Relaxed structures from a DFT study of S substituting for Mo at the (103)[010] symmetric tilt grain boundary in C11b MoSi2

They can include metastable forms and reference structures, such as a clean host or a free molecule. Learned potentials proposed many of the starting structures, and made any amorphous part.

A slab (Mo59SSi120), relaxed in r2SCAN with the first 15 atoms held:
180
Lattice="8.0044 6.1925 0 -8.0044 6.1925 0 0 0 35.27" pbc="T T F"
Si -2.403 2.334 18.648
Si 0.799 2.334 18.648
Mo -4.004 4.343 18.646
Mo -0.802 4.343 18.646
Mo 2.4 4.343 18.646
Mo 5.601 4.343 18.646
Si -5.604 6.364 18.648
Si -2.403 6.364 18.648
Si 0.799 6.364 18.648
Si 4 6.364 18.648
Si 7.202 6.364 18.648
Si -4.004 8.526 18.648
Si -0.802 8.526 18.648
Si 2.4 8.526 18.648
Mo 0.799 10.535 18.646
S 7.201 5.798 5.09
Si -2.391 3.841 6.496
Si 0.79 3.841 6.495
Si 4.053 3.862 6.453
Si 2.353 10.056 6.454
Mo -0.8 1.78 6.595
Si -7.035 6.041 6.559
Si -0.801 6.038 6.557
Si 5.429 6.036 6.552
Si -3.992 6.084 6.593
Si 2.388 6.086 6.592
Mo -5.576 8.046 6.62
Mo -2.385 8.016 6.623
Mo 0.785 8.016 6.623
Mo 3.976 8.046 6.619
Si -0.8 9.993 6.556
Si -2.39 2.262 8.501
Si 0.789 2.262 8.501
Mo -0.801 4.349 8.527
Mo -4.011 4.353 8.517
Mo 2.41 4.353 8.515
Mo 5.604 4.36 8.532
Si -2.394 6.405 8.542
Si 0.794 6.405 8.542
Si 7.203 6.397 8.513
Si -3.99 8.475 8.517
Si 2.39 8.475 8.517
Mo 0.799 10.553 8.531
Si -5.582 6.439 8.577
Si 3.982 6.439 8.576
Si -0.8 8.447 8.558
Si -5.603 4.765 10.541
Si -2.403 4.761 10.536
Si 0.802 4.761 10.536
Si 4.002 4.765 10.541
Si -0.801 10.963 10.539
Mo 0.8 0.63 10.579
Si -0.801 2.684 10.557
Si 2.401 2.689 10.561
Mo -3.998 6.823 10.585
Mo -0.8 6.817 10.588
Mo 2.397 6.823 10.585
Mo 5.603 6.822 10.579
Si -2.402 8.883 10.57
Si 0.801 8.882 10.57
Si 4.002 8.881 10.561
Si -0.8 1.048 12.568
Mo -2.402 3.102 12.585
Mo 0.801 3.102 12.585
Mo 4.002 3.104 12.587
Si -4.001 5.16 12.594
Si -0.8 5.156 12.593
Si 2.4 5.16 12.594
Si 5.604 5.161 12.593
Si -5.604 7.239 12.569
Si -2.398 7.24 12.574
Si 0.798 7.24 12.574
Si 4.003 7.239 12.569
Mo -0.801 9.297 12.591
Mo 2.402 9.296 12.587
Si 0.8 11.353 12.593
Si 0.8 1.441 14.615
Si -4.002 3.527 14.589
Si -0.8 3.526 14.589
Si 2.401 3.526 14.589
Mo -5.603 5.583 14.611
Mo -2.401 5.583 14.613
Mo 0.8 5.583 14.613
Mo 4.002 5.583 14.612
Mo 7.204 5.584 14.612
Si -4.003 7.634 14.616
Si -0.8 7.634 14.618
Si 2.402 7.634 14.616
Si 5.603 7.634 14.615
Si -2.402 9.719 14.59
Si 0.801 9.719 14.59
Mo -0.799 1.863 16.629
Mo 2.402 1.863 16.628
Si -2.401 3.918 16.625
Si 0.801 3.918 16.626
Si 4.002 3.919 16.626
Si -7.204 5.997 16.627
Si -4.003 5.997 16.627
Si -0.8 5.996 16.628
Si 2.402 5.996 16.627
Si 5.603 5.996 16.627
Mo -2.4 8.055 16.631
Mo 0.802 8.055 16.629
Mo 4.004 8.055 16.629
Si -0.8 10.111 16.626
Si 2.401 10.111 16.626
Mo -0.806 1.863 20.663
Mo 2.397 1.863 20.661
Si -2.405 3.919 20.668
Si 0.796 3.919 20.668
Si 3.999 3.919 20.669
Si -7.209 5.997 20.669
Si -4.006 5.997 20.669
Si -0.803 5.997 20.669
Si 2.4 5.997 20.669
Si 5.6 5.997 20.668
Mo -2.407 8.055 20.666
Mo 0.794 8.055 20.661
Mo 3.998 8.055 20.663
Si -0.804 10.111 20.669
Si 2.398 10.112 20.668
Si 0.798 1.44 22.68
Si -4.005 3.52 22.709
Si -0.805 3.52 22.709
Si 2.397 3.529 22.703
Mo -5.607 5.586 22.681
Mo -2.405 5.585 22.687
Mo 0.797 5.586 22.681
Mo 4 5.583 22.682
Mo 7.199 5.583 22.682
Si -4.006 7.635 22.68
Si -0.804 7.635 22.68
Si 2.397 7.633 22.68
Si 5.599 7.633 22.683
Si -2.405 9.722 22.703
Si 0.797 9.721 22.703
Si -0.805 1.049 24.73
Mo -2.405 3.094 24.703
Mo 0.8 3.111 24.684
Mo 4.008 3.117 24.707
Si -4.008 5.161 24.704
Si -0.803 5.161 24.704
Si 2.408 5.158 24.716
Si 5.599 5.17 24.714
Si -5.611 7.248 24.722
Si -2.405 7.235 24.723
Si 0.802 7.248 24.721
Si 4 7.241 24.731
Mo -0.813 9.309 24.707
Mo 2.394 9.303 24.685
Si 0.787 11.351 24.716
Mo 0.797 0.636 26.713
Si -0.775 2.702 26.738
Si 2.388 2.678 26.747
Si -5.615 4.752 26.745
Si 0.806 4.753 26.744
Mo -4.001 6.84 26.727
Mo -0.807 6.841 26.727
Mo 2.397 6.827 26.712
Si -2.404 8.842 26.671
Si 0.808 8.871 26.747
Si 3.969 8.894 26.739
Si -2.405 4.743 26.773
Si 4.017 4.77 26.81
Mo 5.6 6.815 26.78
Si -0.821 10.963 26.81
Si -2.403 2.397 28.647
Si -3.886 8.636 28.648
Si -0.92 8.632 28.647
Mo -4.039 4.33 28.652
Mo -0.769 4.332 28.651
Mo 2.393 4.307 28.669
Si -2.403 6.417 28.744
Mo 0.804 10.501 28.668
Si 0.78 2.303 28.754
Si -5.646 6.366 28.76
Si 0.837 6.365 28.765
Si 3.882 6.365 28.773
Si 7.318 6.364 28.776
Si 2.412 8.495 28.755

A slab (Mo59SSi120), relaxed in r2SCAN with the first 15 atoms held:
180
Lattice="8.0044 6.1925 0 -8.0044 6.1925 0 0 0 35.27" pbc="T T F"
Si -2.403 2.334 18.648
Si 0.799 2.334 18.648
Mo -4.004 4.343 18.646
Mo -0.802 4.343 18.646
Mo 2.4 4.343 18.646
Mo 5.601 4.343 18.646
Si -5.604 6.364 18.648
Si -2.403 6.364 18.648
Si 0.799 6.364 18.648
Si 4 6.364 18.648
Si 7.202 6.364 18.648
Si -4.004 8.526 18.648
Si -0.802 8.526 18.648
Si 2.4 8.526 18.648
Mo 0.799 10.535 18.646
Si -2.401 3.869 6.498
Si 0.801 3.869 6.498
Si 4.003 3.869 6.498
Si -0.8 10.061 6.498
Si 2.402 10.061 6.498
Mo -0.797 1.836 6.614
Si -7.204 6.07 6.579
Si -4.003 6.07 6.579
Si -0.801 6.07 6.579
Si 2.401 6.07 6.579
Si 5.603 6.07 6.579
Mo -5.599 8.029 6.614
Mo -2.398 8.029 6.614
Mo 0.804 8.029 6.614
Mo 4.006 8.029 6.614
Si -2.4 2.273 8.515
Si 0.801 2.273 8.515
Mo -4.003 4.357 8.53
Mo -0.802 4.357 8.53
Mo 2.4 4.357 8.53
Mo 5.602 4.357 8.53
Si -5.603 6.415 8.542
Si -2.401 6.415 8.542
Si 0.801 6.415 8.542
Si 4.003 6.415 8.542
Si 7.204 6.415 8.542
Si -4.001 8.465 8.515
Si -0.799 8.465 8.515
Si 2.402 8.465 8.515
Mo 0.799 10.55 8.53
Si -5.603 4.769 10.542
Si -2.402 4.769 10.542
Si 0.8 4.769 10.542
Si 4.002 4.769 10.542
Si -0.801 10.962 10.542
Mo 0.8 0.633 10.582
Si -0.801 2.69 10.565
Si 2.401 2.69 10.565
Mo -4.003 6.825 10.582
Mo -0.801 6.825 10.582
Mo 2.401 6.825 10.582
Mo 5.603 6.825 10.582
Si -2.402 8.883 10.565
Si 0.8 8.883 10.565
Si 4.002 8.883 10.565
Si -0.801 1.049 12.571
Mo -2.402 3.106 12.588
Mo 0.8 3.106 12.588
Mo 4.002 3.106 12.588
Si -4.003 5.162 12.594
Si -0.801 5.162 12.594
Si 2.401 5.162 12.594
Si 5.603 5.162 12.595
Si -5.603 7.241 12.571
Si -2.402 7.241 12.571
Si 0.8 7.241 12.571
Si 4.002 7.241 12.571
Mo -0.801 9.298 12.588
Mo 2.401 9.298 12.588
Si 0.8 11.354 12.594
Si 0.8 1.443 14.617
Si -4.003 3.528 14.591
Si -0.801 3.528 14.591
Si 2.401 3.528 14.591
Mo -5.604 5.585 14.613
Mo -2.402 5.585 14.613
Mo 0.8 5.585 14.613
Mo 4.002 5.585 14.613
Mo 7.203 5.585 14.613
Si -4.003 7.636 14.617
Si -0.801 7.636 14.617
Si 2.401 7.636 14.617
Si 5.602 7.636 14.617
Si -2.402 9.721 14.591
Si 0.8 9.721 14.591
Mo -0.801 1.864 16.63
Mo 2.401 1.864 16.628
Si -2.402 3.92 16.628
Si 0.8 3.92 16.628
Si 4.002 3.921 16.629
Si -7.205 5.998 16.63
Si -4.003 5.997 16.629
Si -0.801 5.997 16.629
Si 2.401 5.997 16.63
Si 5.602 5.997 16.63
Mo -2.402 8.056 16.631
Mo 0.801 8.056 16.628
Mo 4.002 8.056 16.63
Si -0.801 10.113 16.629
Si 2.4 10.113 16.628
Mo -0.804 1.863 20.655
Mo 2.398 1.862 20.655
Si -2.404 3.921 20.669
Si 0.799 3.919 20.673
Si 3.999 3.92 20.675
Si -7.209 5.994 20.672
Si -4.007 5.999 20.669
Si -0.8 5.999 20.669
Si 2.402 5.995 20.672
Si 5.601 5.995 20.673
Mo -2.405 8.057 20.664
Mo 0.798 8.054 20.655
Mo 3.999 8.055 20.656
Si -0.802 10.112 20.674
Si 2.398 10.112 20.673
Si 0.794 1.441 22.684
Si -4.001 3.523 22.702
Si -0.807 3.522 22.702
Si 2.403 3.53 22.711
Mo -5.608 5.588 22.68
Mo -2.404 5.594 22.671
Mo 0.801 5.587 22.68
Mo 3.997 5.584 22.678
Mo 7.204 5.584 22.677
Si -4.007 7.643 22.687
Si -0.8 7.643 22.687
Si 2.402 7.634 22.684
Si 5.601 7.632 22.686
Si -2.404 9.73 22.71
Si 0.794 9.722 22.712
Mo -2.404 3.103 24.68
Mo 0.796 3.112 24.681
Mo 4.008 3.121 24.715
Si -4.001 5.169 24.686
Si -0.806 5.168 24.686
Si 2.419 5.165 24.73
Si 5.6 5.172 24.741
Si -5.623 7.252 24.728
Si -2.403 7.265 24.718
Si 0.816 7.253 24.727
Mo -0.81 9.314 24.716
Mo 2.401 9.305 24.68
Si 0.778 11.358 24.73
Si -0.811 1.037 24.751
Si 4.009 7.229 24.751
Mo 0.806 0.629 26.739
Si -0.791 2.688 26.74
Si 2.371 2.69 26.722
Si -5.593 4.768 26.721
Si -2.403 4.773 26.714
Si 0.785 4.769 26.72
Mo -0.821 6.85 26.699
Mo 2.392 6.822 26.739
Mo -3.987 6.851 26.701
Mo 5.6 6.859 26.709
Si 0.826 8.881 26.723
Si 3.989 8.882 26.739
Si -2.403 8.88 26.768
Si 4.029 4.783 26.881
Si -0.83 10.975 26.879
Mo -3.997 4.398 28.616
Mo -0.809 4.398 28.616
Si -2.402 2.538 28.668
Mo 2.291 4.298 28.681
Si -2.402 6.53 28.747
Si -4.186 8.475 28.748
Mo 0.906 10.488 28.681
Si 0.672 2.388 28.816
Si -5.529 6.362 28.775
Si 0.725 6.36 28.775
Si -0.611 8.465 28.755
Si 2.526 8.579 28.813
Si -0.006 0.235 29.279
Si 3.218 6.426 29.269
S 5.601 6.669 29.284
